Relaxed structures: amorphous SiO2/HfO2 with an oxide layer of 75% Zr and 25% Bi

Each slab has the added oxide between SiO2 below and HfO2 above. Learned potentials melted, quenched and relaxed it. DFT then relaxed only its middle, for up to 12 steps.

A slab (Bi2Hf24O111Si24Zr6), relaxed in r2SCAN:
167
Lattice="10.5 0 0 0 10.5 0 0 0 29" pbc="T T F"
O 6.931 1.698 5.004
O 6.355 4.455 5.234
O 7.755 9.486 5.228
O 8.863 3.273 5.353
O 6.727 7.056 5.503
Si 7.271 3.165 5.648
O 9.401 7.14 5.591
Si 6.895 0.259 5.806
O 0.881 2.665 5.841
O 5.298 10.439 5.808
O 4.234 6.1 5.918
Si 8.002 7.991 5.89
Si 5.842 5.8 6.049
O 1.516 6.285 6.057
O 3.029 1.208 6.426
O 3.01 3.944 6.449
Si 10.006 3.238 6.49
Si 2.876 5.554 6.642
Si 10.464 6.344 6.597
Si 2.219 2.569 6.76
O 10.113 4.796 6.936
Si 4.367 0.51 7.011
O 7.133 3.147 7.261
O 7.339 0.576 7.365
O 8.03 8.326 7.475
O 6.109 5.636 7.636
O 9.803 2.257 7.809
O 5.075 1.674 7.914
O 10.271 7.116 8.021
O 4.183 9.731 7.974
Si 6.678 1.872 8.131
O 2.779 5.827 8.242
O 1.797 2.549 8.34
Si 8.895 7.682 8.68
Si 0.368 2.152 9.049
Si 6.726 5.616 9.136
O 8.216 6.217 9.082
O 0.456 0.617 9.544
Si 4.093 9.459 9.549
O 7.199 1.558 9.607
O 6.517 4.081 9.698
Si 3.028 6.394 9.69
O 3.731 7.883 9.755
O 8.784 8.661 9.975
O 2.958 10.441 10.1
O 5.437 10.024 10.264
O 10.459 3.018 10.385
O 1.614 6.307 10.407
O 6.093 6.522 10.362
O 3.897 5.321 10.539
O 0.995 8.765 10.466
Si 1.432 10.301 10.542
Si 6.446 0.681 10.772
Si 6.563 3.435 11.216
Si 0.99 7.421 11.361
O 5.831 2.007 11.541
Si 5.087 5.861 11.471
O 8.129 3.429 11.599
O 10.032 6.878 11.627
Si 8.46 9.061 11.562
O 7.58 10.425 11.58
Si 9.679 2.978 11.828
O 1.405 0.378 12.048
O 5.85 4.586 12.151
O 7.638 7.955 12.392
O 9.623 1.533 12.503
O 9.773 9.464 12.454
Bi 8.479 6.069 12.63
O 4.531 6.855 12.616
O 1.98 7.671 12.633
Si 0.06 0.296 12.961
O 10.186 3.981 13.007
Si 3.163 6.983 13.512
O 2.731 5.581 14.196
O 9.731 6.305 14.378
O 0.5 0.383 14.476
O 3.358 7.867 14.901
Zr 9.968 4.189 15.043
O 5.364 10.31 14.951
Bi 3.265 10.003 15.334
O 8.027 4.496 15.429
O 9.162 9.423 15.543
Zr 9.703 7.628 15.828
O 0.181 2.546 16.006
Zr 2.725 6.125 16.157
O 0.986 4.899 16.267
O 4.814 6.104 16.34
Zr 10.16 0.49 16.376
O 1.175 7.557 16.367
Zr 6.162 0.629 16.517
O 4.86 2.132 16.535
Zr 6.678 5.62 16.539
O 7.879 7.235 16.594
O 8.057 1.436 16.686
O 1.327 10.091 17.117
O 4.053 9.562 17.202
Hf 1.078 3.413 17.755
O 3.002 4.543 17.79
O 6.477 4.195 17.994
O 9.608 4.22 18.032
O 6.515 9.486 18.094
O 9.865 7.008 18.233
O 2.893 7.211 18.241
O 9.655 9.486 18.198
O 10.065 1.692 18.326
O 2.65 2.015 18.3
Hf 4.498 2.924 18.345
Hf 1.03 8.332 18.305
Hf 8.191 2.753 18.426
O 6.346 6.844 18.434
O 6.278 1.69 18.534
Hf 4.722 8.207 18.51
Hf 8.09 8.177 18.652
O 1.129 4.443 19.585
Hf 9.843 5.504 19.709
Hf 2.843 5.664 19.715
Hf 9.924 0.326 19.831
Hf 2.728 0.606 19.799
O 1.271 9.662 19.813
O 4.517 9.673 19.843
Hf 6.337 0.227 19.874
O 4.574 4.418 19.855
Hf 6.355 5.395 19.87
O 8.08 4.327 19.996
O 8.057 9.602 20.134
O 8.197 1.63 20.175
O 4.484 1.715 20.211
O 1.104 6.919 20.174
O 8.146 6.881 20.237
O 4.551 6.953 20.231
O 1.068 1.609 20.37
O 2.839 0.522 21.908
O 6.342 0.523 21.907
O 9.838 0.517 21.905
O 2.834 5.771 21.906
O 6.34 5.773 21.903
O 9.843 5.766 21.904
O 2.84 3.047 22.096
O 6.339 3.049 22.094
O 9.839 3.042 22.1
O 2.84 8.297 22.097
O 6.339 8.299 22.095
O 9.841 8.294 22.096
Hf 1.09 1.929 22.389
Hf 4.589 1.932 22.389
Hf 8.088 1.929 22.39
Hf 1.089 7.177 22.39
Hf 4.588 7.183 22.386
Hf 8.089 7.181 22.384
Hf 2.839 4.515 23.488
Hf 6.34 4.516 23.485
Hf 9.84 4.514 23.488
Hf 2.84 9.764 23.489
Hf 6.34 9.765 23.488
Hf 9.84 9.763 23.488
O 1.087 0.554 23.86
O 4.59 0.557 23.859
O 8.09 0.556 23.864
O 1.091 3.364 23.915
O 4.59 3.366 23.914
O 8.086 3.367 23.915
O 1.087 5.805 23.864
O 4.588 5.807 23.856
O 8.089 5.808 23.856
O 1.09 8.613 23.916
O 4.591 8.615 23.916
O 8.088 8.615 23.911

A slab (Bi2Hf24O111Si24Zr6), relaxed in r2SCAN:
167
Lattice="10.5 0 0 0 10.5 0 0 0 29" pbc="T T F"
O 0.493 5.216 5.046
O 2.573 7.153 5.234
O 10.473 7.84 5.489
O 10.097 2.412 5.649
Si 1.056 6.641 5.671
O 5.292 7.533 5.753
O 3.752 9.564 5.786
O 7.954 8.522 5.899
Si 0.107 3.94 6.038
O 7.368 5.939 6.113
Si 3.743 7.962 6.086
O 5.491 1.182 6.252
Si 6.806 7.455 6.369
Si 9.496 8.738 6.441
O 10.063 10.273 6.376
O 2.925 1.389 6.524
Si 4.159 0.345 6.678
O 1.523 3.655 6.742
O 8.011 1.134 6.786
Si 9.605 1.288 6.757
O 6.892 3.44 6.906
O 9.396 4.462 6.975
Si 7.82 4.749 7.139
Si 6.64 1.864 7.183
O 1.114 6.364 7.263
Si 2.595 2.684 7.415
O 3.295 7.754 7.65
O 3.906 3.559 7.734
O 6.683 7.696 7.981
O 9.544 8.254 8.002
O 5.128 5.672 8.202
O 4.412 10.347 8.214
O 10.08 1.79 8.251
Si 2.109 6.927 8.395
O 6.284 1.548 8.748
O 7.615 5.301 8.657
O 2.072 2.208 8.851
Si 4.027 4.717 8.855
Si 6.416 6.373 8.865
O 2.704 5.625 9.165
O 1.305 7.984 9.333
Si 0.59 2.131 9.431
Si 5.127 0.59 9.491
Si 10.182 8.176 9.476
O 0.174 3.561 10.097
O 4.117 1.554 10.339
O 4.512 4.11 10.269
O 9.725 6.881 10.319
O 9.627 9.476 10.267
O 6.431 6.714 10.415
O 5.541 9.902 10.54
O 0.784 1.075 10.641
O 8.2 1.081 11.101
Si 3.917 2.918 11.206
Si 8.894 10.181 11.525
O 2.379 3.468 11.564
Si 0.808 3.881 11.558
Si 9.922 6.685 11.928
Si 6.759 6.71 11.994
O 3.479 8.809 11.963
Si 5.044 9.284 11.999
O 0.303 5.285 12.106
Si 0.696 1.198 12.241
O 8.352 6.506 12.4
O 5.893 7.975 12.501
O 8.123 9.222 12.543
Bi 8.103 2.649 12.564
O 0.081 2.733 12.55
O 4.731 2.703 12.568
O 6.064 5.369 12.604
O 0.349 7.802 12.633
O 10.041 0.166 12.673
O 1.98 1.072 13.132
O 5.264 10.42 13.122
Bi 2.43 7.742 13.429
O 7.636 1.157 13.94
Zr 5.412 1.593 14.099
Si 6.042 4.905 14.159
O 6.666 3.414 14.271
Zr 8.617 9.796 14.474
O 4.557 4.79 14.822
O 2.46 9.364 14.781
O 6.807 6.06 15.022
Hf 1.978 0.817 15.109
O 9.849 4.995 15.213
O 3.913 1.277 15.299
O 9.298 8.047 15.402
O 10.315 10.482 15.384
O 4.038 7.491 15.69
O 7.353 9.787 16.101
O 1.524 2.475 16.19
Zr 8.508 6.155 16.16
Zr 0.715 4.331 16.464
Zr 4.495 5.768 16.521
O 1.326 7.859 16.726
Hf 3.182 8.929 16.743
O 2.455 5.504 16.86
Hf 10.326 9.095 16.955
O 1.774 10.479 17.116
O 7.304 4.883 17.298
O 10.04 3.083 17.617
O 4.703 10.036 17.616
O 10.209 5.701 17.721
O 8.371 7.758 17.674
O 5.577 7.369 17.889
Hf 6.744 9.175 17.851
O 4.722 4.268 18.083
O 9.908 0.317 18.246
Zr 1.091 1.72 18.176
Hf 1.508 6.607 18.508
O 2.957 8.114 18.619
O 6.771 0.599 18.722
O 1.597 3.839 18.752
Hf 6.707 4.258 19.035
O 0.229 8.24 19.007
O 3.033 1.716 19.099
Hf 4.791 0.631 19.347
Hf 9.857 4.075 19.405
O 8.112 2.812 19.494
Hf 8.62 0.795 19.646
Hf 3.503 3.81 19.569
Hf 4.512 7.336 19.605
Hf 9.044 7.355 19.579
O 8.264 5.46 19.677
O 3.048 5.838 19.681
O 8.127 9.214 19.704
O 5.366 2.529 20.003
O 0.084 2.138 20.056
O 5.637 5.69 20.116
O 0.28 5.871 20.112
O 5.305 9.227 20.055
O 4.248 0.52 21.683
O 9.498 0.517 21.678
O 4.248 4.024 21.685
O 9.499 4.018 21.674
O 4.247 7.52 21.685
O 9.497 7.517 21.675
O 1.528 0.516 21.882
O 6.777 0.516 21.869
O 1.529 4.015 21.879
O 6.778 4.016 21.87
O 1.528 7.518 21.88
O 6.774 7.514 21.877
Hf 0.415 2.266 22.164
Hf 5.663 2.265 22.16
Hf 0.415 5.766 22.16
Hf 5.66 5.764 22.168
Hf 0.414 9.265 22.163
Hf 5.663 9.266 22.162
Hf 3.002 0.516 23.27
Hf 8.248 0.514 23.261
Hf 3 4.016 23.271
Hf 8.251 4.013 23.259
Hf 3 7.516 23.272
Hf 8.252 7.513 23.261
O 4.298 2.269 23.637
O 9.546 2.269 23.635
O 4.297 5.767 23.646
O 9.546 5.763 23.632
O 4.299 9.269 23.641
O 9.547 9.262 23.635
O 1.855 2.266 23.696
O 7.104 2.264 23.683
O 1.855 5.767 23.691
O 7.105 5.762 23.689
O 1.856 9.267 23.695
O 7.106 9.267 23.684

A slab (Bi2Hf24O111Si24Zr6), relaxed in r2SCAN:
167
Lattice="10.5 0 0 0 10.5 0 0 0 29" pbc="T T F"
O 1.396 0.926 5.068
O 4.021 1.155 5.109
O 2.792 8.955 5.114
O 6.609 2.054 5.263
O 0.823 3.657 5.373
Si 2.76 0.124 5.528
O 9.337 1.757 5.515
O 4.731 3.863 5.638
O 4.261 6.503 5.565
Si 0.438 2.083 5.758
Si 5.057 2.26 5.795
Si 2.963 7.455 5.945
O 1.676 6.366 5.962
O 9.622 5.495 6.174
Si 7.914 2.068 6.268
Si 0.707 5.04 6.311
Si 5.08 5.308 6.363
O 6.716 5.609 6.375
Si 8.201 5.135 6.944
O 8.079 3.522 6.972
O 2.84 0.066 7.147
O 0.707 1.94 7.34
O 5.08 1.998 7.408
O 3.342 8.028 7.422
O 7.493 1.018 7.459
O 5.368 9.921 7.722
O 1.086 4.467 7.824
O 4.499 5.243 7.892
Si 3.788 9.513 7.915
Si 6.01 0.874 8.138
O 8.447 5.785 8.401
Si 0.792 3.009 8.543
O 2.452 3.034 8.942
Si 3.603 4.272 9.012
O 9.894 7.845 9.169
O 10.054 0.087 9.368
O 10.006 2.718 9.474
O 3.601 9.585 9.536
Si 9.362 6.373 9.65
O 5.971 1.281 9.683
O 4.746 3.582 9.908
O 2.817 5.417 9.851
Si 10.264 9.134 10.081
O 0.159 5.517 10.214
Si 9.612 1.346 10.314
O 1.292 9.059 10.548
O 2.305 1.07 10.675
Si 5.698 2.543 10.67
Si 2.626 9.968 10.785
O 8.163 0.927 10.914
Si 1.617 5.215 10.925
O 8.41 6.59 10.954
O 6.966 3.439 11.182
O 9.285 9.143 11.38
O 1.62 3.657 11.5
O 10.486 1.548 11.65
Si 1.528 2.038 11.728
Bi 5.12 7.596 11.884
O 6.593 9.338 11.9
Si 8.037 10.09 11.877
O 5.082 1.919 12.037
O 2.076 6.228 12.086
O 5.85 5.602 12.301
O 3.174 9.621 12.259
Si 6.886 4.396 12.511
Si 8.734 6.504 12.57
O 8.332 4.975 12.933
O 10.247 6.809 13.008
O 1.983 1.641 13.207
O 8.309 10.387 13.442
O 8.023 7.631 13.525
Si 5.296 2.22 13.619
Si 1.615 6.536 13.639
O 6.55 3.332 13.784
O 5.295 8.028 13.857
O 1.342 8.193 13.921
O 4.106 3.097 14.21
Zr 2.147 10.147 14.155
O 1.025 5.086 14.253
O 5.606 0.801 14.404
Zr 6.777 9.329 14.399
O 3.019 6.512 14.518
Hf 9.833 8.352 14.505
Zr 2.154 3.199 14.741
O 0.279 10.21 15.002
O 0.197 2.8 15.273
O 3.404 9.337 15.373
O 2.72 1.249 15.598
O 5.67 5.825 15.642
Hf 4.359 7.354 15.677
O 8.334 9.075 15.729
O 8.491 4.362 15.908
O 10.032 7.015 15.946
Hf 6.566 4.196 16.043
Zr 10.364 4.937 16.042
O 5.709 9.094 16.171
Zr 4.436 0.489 16.27
Bi 9.85 1.193 16.384
O 2.033 4.097 16.465
O 5.466 2.477 16.743
O 4.098 7.333 17.7
Zr 8.738 8.502 17.738
O 10.143 9.967 17.891
O 6.655 4.487 18.047
O 0.194 4.855 18.043
O 4.175 10.142 18.041
O 0.643 1.856 18.12
O 7.149 7.235 18.209
O 7.19 9.877 18.241
Hf 1.805 3.524 18.369
O 3.618 4.664 18.367
Hf 5.55 8.533 18.506
Hf 5.071 3.285 18.663
O 3.283 2.151 18.773
O 9.653 7.359 19.005
O 8.833 1.719 19.476
Hf 10.457 0.464 19.63
Hf 7.047 5.754 19.67
Hf 3.6 6.142 19.718
Hf 3.73 0.506 19.805
Hf 7.309 0.6 19.837
O 5.602 1.735 19.774
Hf 0.177 5.944 19.799
O 1.899 7.026 19.784
O 5.374 7.105 19.982
O 1.757 4.412 20.213
O 8.81 4.954 20.242
O 1.878 10.29 20.164
O 5.43 4.547 20.267
O 5.352 9.726 20.253
O 8.896 9.774 20.3
O 0.118 0.533 21.895
O 3.628 0.533 21.898
O 7.118 0.534 21.898
O 0.122 5.785 21.895
O 3.626 5.782 21.897
O 7.12 5.784 21.897
O 0.122 3.253 22.085
O 3.624 3.252 22.087
O 7.127 3.254 22.088
O 0.118 8.505 22.099
O 3.622 8.504 22.096
O 7.116 8.503 22.097
Hf 1.874 4.367 22.373
Hf 5.375 4.37 22.373
Hf 8.874 4.368 22.375
Hf 1.87 9.616 22.38
Hf 5.37 9.62 22.385
Hf 8.867 9.617 22.382
Hf 0.12 1.781 23.479
Hf 3.622 1.781 23.48
Hf 7.122 1.782 23.482
Hf 0.119 7.027 23.485
Hf 3.62 7.028 23.485
Hf 7.117 7.028 23.486
O 1.87 0.482 23.852
O 5.371 0.485 23.861
O 8.867 0.482 23.855
O 1.871 2.923 23.898
O 5.373 2.928 23.9
O 8.875 2.926 23.904
O 1.87 5.728 23.851
O 5.371 5.731 23.855
O 8.871 5.73 23.853
O 1.87 8.171 23.908
O 5.367 8.175 23.914
O 8.866 8.172 23.909

A slab (Bi2Hf24O111Si24Zr6), relaxed in r2SCAN:
167
Lattice="10.5 0 0 0 10.5 0 0 0 29" pbc="T T F"
O 1.267 0.123 5.124
O 0.49 7.967 5.228
O 6.557 0.323 5.318
O 2.345 2.781 5.296
O 3.813 0.568 5.436
O 9.202 10.196 5.365
O 9.549 5.747 5.617
O 5.148 8.707 5.725
Si 0.176 9.542 5.696
Si 2.338 1.19 5.753
O 1.743 5.409 5.781
O 7.135 4.186 5.942
O 4.388 4.452 6.009
Si 0.481 6.482 6.014
O 7.004 6.656 6.037
Si 5.132 10.328 5.981
Si 2.765 4.144 6.151
Si 7.849 10.387 6.249
Si 8.097 5.47 6.317
Si 6.256 7.944 6.656
Si 5.749 4.013 6.832
O 7.51 8.94 6.92
O 1.971 1.234 7.337
O 0.181 9.492 7.31
O 5.652 2.505 7.386
O 7.8 0.941 7.511
O 5.297 0.058 7.607
O 10.122 3.118 7.619
O 0.517 6.892 7.588
O 2.685 3.723 7.721
O 8.501 5.274 7.893
O 5.387 7.601 7.987
Si 6.307 1.23 8.158
O 5.978 4.854 8.223
Si 0.326 8.301 8.378
Si 2.272 2.344 8.466
Si 9.402 4.096 8.547
Si 5.727 6.292 8.954
O 3.551 1.91 9.43
O 9.526 8.245 9.377
O 1.606 8.468 9.407
O 10.305 5.054 9.584
O 6.417 1.298 9.748
O 1.183 2.579 9.665
O 8.18 3.621 9.715
O 7.165 6.318 9.826
O 4.62 6.118 10.15
Si 7.559 4.891 10.503
O 2.69 10.391 10.813
Si 3.348 1.335 10.923
Si 1.769 9.092 10.906
Si 9.682 8.278 10.988
Si 10.321 5.37 11.128
Si 1.034 2.82 11.242
Si 6.173 0.808 11.25
O 6.1 9.692 11.284
O 0.234 9.447 11.379
O 6.29 4.529 11.463
O 10.423 6.909 11.522
O 10.19 2.063 11.703
O 8.772 4.953 11.724
Si 5.184 5.782 11.655
O 4.727 1.335 11.753
O 0.877 4.359 11.806
O 8.292 8.374 11.77
O 2.398 2.244 11.91
O 2.424 8.148 12.047
O 5.978 7.136 12.114
Si 6.736 8.547 12.198
O 7.26 1.402 12.272
Zr 8.605 2.812 12.492
O 4.18 5.353 12.81
Si 2.61 8.338 13.665
O 6.812 8.882 13.793
O 4.093 8.989 13.891
O 9.18 2.875 14.283
O 1.496 9.304 14.331
O 2.457 6.863 14.395
Bi 3.563 2.31 14.574
Bi 7.949 6.993 14.623
O 6.264 5.816 14.669
Hf 4.323 5.853 14.761
O 1.373 4.419 15.009
O 1.734 1.707 15.211
Zr 5.402 9.281 15.405
Hf 0.19 2.956 15.625
O 4.484 0.712 15.77
O 4.036 4.198 15.801
Zr 0.957 6.129 16.02
O 4.517 7.596 15.966
O 9.994 7.819 15.968
O 7.254 8.149 16.188
Zr 0.806 9.516 16.175
O 10.003 0.588 16.285
O 9.733 4.897 16.264
O 1.958 7.785 16.881
O 2.03 5.327 17.596
O 5.005 9.548 17.592
O 2.318 10.123 17.628
O 5.198 2.593 17.72
O 10.462 2.785 17.675
Hf 8.691 7.94 17.744
O 2.65 2.524 17.833
Hf 3.999 0.94 17.907
O 7.974 2.646 17.913
O 7.641 6.065 17.851
Hf 3.786 7.903 17.882
O 7.781 9.873 17.869
Zr 3.915 4.194 17.995
O 4.647 6.107 18.002
Hf 9.14 0.927 18.103
Zr 9.103 4.504 18.201
O 10.283 9.279 18.245
O 10.164 6.518 18.382
Hf 6.521 2.611 19.342
Hf 1.29 2.665 19.325
Hf 1.285 5.971 19.369
Hf 6.307 6.13 19.369
Hf 6.449 9.636 19.377
Hf 1.336 9.823 19.395
O 5.321 0.833 19.475
O 0.11 0.985 19.52
O 5.338 4.309 19.545
O 5.253 7.952 19.529
O 2.353 7.885 19.632
O 0.081 4.334 19.653
O 7.852 7.936 19.723
O 2.66 0.884 19.823
O 2.649 4.349 19.819
O 7.851 0.906 19.871
O 7.809 4.41 19.852
O 1.454 2.639 21.475
O 6.7 2.645 21.48
O 1.445 6.143 21.479
O 6.697 6.139 21.466
O 1.447 9.633 21.481
O 6.7 9.634 21.474
O 3.978 2.637 21.674
O 9.226 2.641 21.669
O 3.971 6.139 21.667
O 9.225 6.141 21.678
O 3.975 9.637 21.669
O 9.226 9.642 21.682
Hf 2.863 0.887 21.96
Hf 8.114 0.891 21.964
Hf 2.861 4.388 21.958
Hf 8.11 4.392 21.959
Hf 2.857 7.888 21.963
Hf 8.113 7.89 21.959
Hf 0.197 2.641 23.058
Hf 5.446 2.639 23.063
Hf 0.195 6.14 23.066
Hf 5.448 6.138 23.05
Hf 0.198 9.64 23.068
Hf 5.446 9.636 23.056
O 1.491 0.89 23.431
O 6.739 0.888 23.432
O 1.49 4.392 23.431
O 6.74 4.395 23.431
O 1.489 7.891 23.441
O 6.739 7.885 23.427
O 4.3 0.886 23.487
O 9.551 0.897 23.492
O 4.299 4.39 23.484
O 9.549 4.389 23.488
O 4.299 7.888 23.483
O 9.548 7.891 23.493

A slab (Bi2Hf24O111Si24Zr6), relaxed in r2SCAN:
167
Lattice="10.5 0 0 0 10.5 0 0 0 30" pbc="T T F"
O 7.506 3.908 5.482
O 5.923 6.235 5.672
O 10.264 2.8 5.76
Si 6.281 4.722 6.243
Si 8.931 3.667 6.268
O 4.933 3.802 6.315
O 3.517 6.931 6.301
O 5.306 8.948 6.314
O 1.143 0.468 6.39
O 2.437 2.69 6.396
Si 5.055 7.336 6.537
O 4.754 1.205 6.607
O 9.44 5.187 6.578
Si 0.943 2.064 6.675
O 1.452 8.335 6.796
Si 3.985 2.627 6.944
O 1.377 5.684 7.121
Si 2.263 7.018 7.304
Si 4.836 10.209 7.272
Si 1.723 9.815 7.375
O 8.547 2.899 7.651
O 6.855 5.044 7.732
O 3.308 9.922 7.7
Si 10.419 5.594 7.799
O 5.298 7.05 8.125
O 0.447 2.175 8.245
O 3.798 2.827 8.549
O 10.167 6.987 8.576
O 5.816 10.239 8.578
Si 6.586 6.3 8.717
Si 9.658 3 8.83
O 7.691 7.498 8.782
O 1.031 9.946 8.796
O 2.628 7.058 8.884
O 10.247 4.505 8.982
O 2.301 4.524 9.559
Si 9.031 7.368 9.71
Si 2.96 3.043 9.924
Si 1.966 0.058 10.095
O 2.103 1.703 10.142
O 9.208 2.125 10.08
Si 2.553 6.006 10.077
O 3.526 10.02 10.145
Si 5.136 10.249 10.086
O 6.263 5.806 10.238
O 9.488 8.6 10.606
O 8.776 6.098 10.734
O 5.421 1.192 10.795
O 5.877 9.075 10.937
O 7.519 3.742 11.065
Si 7.435 5.336 11.287
O 3.546 3.457 11.406
Si 8.497 2.523 11.465
O 2.596 6.42 11.541
O 1.281 10.13 11.464
O 7.664 1.315 12.135
Bi 0.393 8.44 12.19
Si 6.021 1.326 12.316
O 9.679 3.074 12.382
Si 5.882 8.951 12.559
Si 3.046 4.029 12.839
O 1.456 4.334 12.925
O 7.25 5.614 12.859
O 4.86 7.752 12.933
O 5.637 2.63 13.12
O 5.513 10.463 13.091
O 7.293 8.645 13.254
Si 0.14 3.564 13.549
O 4.185 5.072 13.488
O 10.018 9.66 13.618
O 3.192 2.839 14.017
Si 4.506 6.636 14.039
O 0.667 2.214 14.293
O 9.794 4.563 14.485
Zr 8.043 5.475 14.723
Zr 8.47 9.326 14.675
O 3.151 7.086 14.768
Zr 5.193 3.414 14.948
O 9.146 7.312 14.983
Si 2.086 2.123 15.054
O 5.765 6.515 15.115
O 7.142 3.65 15.378
O 2.694 0.681 15.456
O 8.201 0.586 15.593
O 5.404 1.677 15.965
O 2.063 3.012 16.364
O 4.46 4.431 16.516
Zr 2.489 7.584 16.549
O 4.474 8.985 16.556
Hf 7.415 1.942 16.707
O 1.03 6.187 16.659
O 8.107 5.787 16.756
O 7.583 8.619 16.777
O 0.915 8.787 16.842
Hf 3.998 0.479 16.907
Hf 9.777 7.08 16.901
Zr 5.895 7.594 17.012
O 8.902 3.04 17.575
Bi 0.854 3.961 17.771
O 3.877 2.097 18.175
O 3.472 7.097 18.193
O 6.693 0.667 18.259
O 6.371 3.202 18.33
O 6.169 5.835 18.417
O 2.607 10.499 18.423
Zr 4.54 4.212 18.468
O 9.557 8.324 18.528
O 9.617 0.333 18.58
Hf 7.946 4.527 18.579
O 9.7 5.735 18.586
Hf 0.808 9.666 18.754
O 2.598 4.702 18.867
O 6.038 8.451 18.907
Hf 7.86 9.539 18.909
O 0.98 2.529 19.511
O 1.191 7.968 19.808
Hf 2.985 1.531 19.947
Hf 6.231 1.797 20.031
Hf 2.607 6.426 19.972
Hf 9.729 1.683 20.096
O 8.133 2.92 20.116
Hf 6.347 6.918 20.169
Hf 9.817 6.965 20.151
O 4.561 2.995 20.307
O 8.035 8.117 20.422
O 4.585 0.412 20.522
O 7.927 5.582 20.459
O 4.521 5.856 20.495
O 0.945 0.233 20.552
O 7.906 0.337 20.554
O 0.872 5.597 20.627
O 2.736 1.509 22.205
O 6.237 1.513 22.205
O 9.737 1.508 22.206
O 2.735 6.756 22.189
O 6.233 6.76 22.188
O 9.739 6.757 22.192
O 2.736 4.227 22.39
O 6.238 4.231 22.392
O 9.74 4.227 22.387
O 2.735 9.482 22.396
O 6.238 9.485 22.399
O 9.736 9.481 22.396
Hf 0.986 0.096 22.688
Hf 4.486 0.095 22.687
Hf 7.988 0.097 22.689
Hf 0.988 5.344 22.671
Hf 4.486 5.343 22.67
Hf 7.99 5.343 22.668
Hf 2.737 2.759 23.787
Hf 6.238 2.761 23.787
Hf 9.739 2.761 23.786
Hf 2.735 8.002 23.778
Hf 6.236 8.003 23.778
Hf 9.736 8.005 23.779
O 0.989 6.707 24.148
O 4.485 6.706 24.146
O 7.985 6.709 24.142
O 0.99 1.462 24.164
O 4.488 1.461 24.163
O 7.988 1.464 24.164
O 0.987 3.906 24.205
O 4.486 3.904 24.203
O 7.99 3.906 24.202
O 0.984 9.149 24.209
O 4.484 9.147 24.207
O 7.987 9.149 24.211
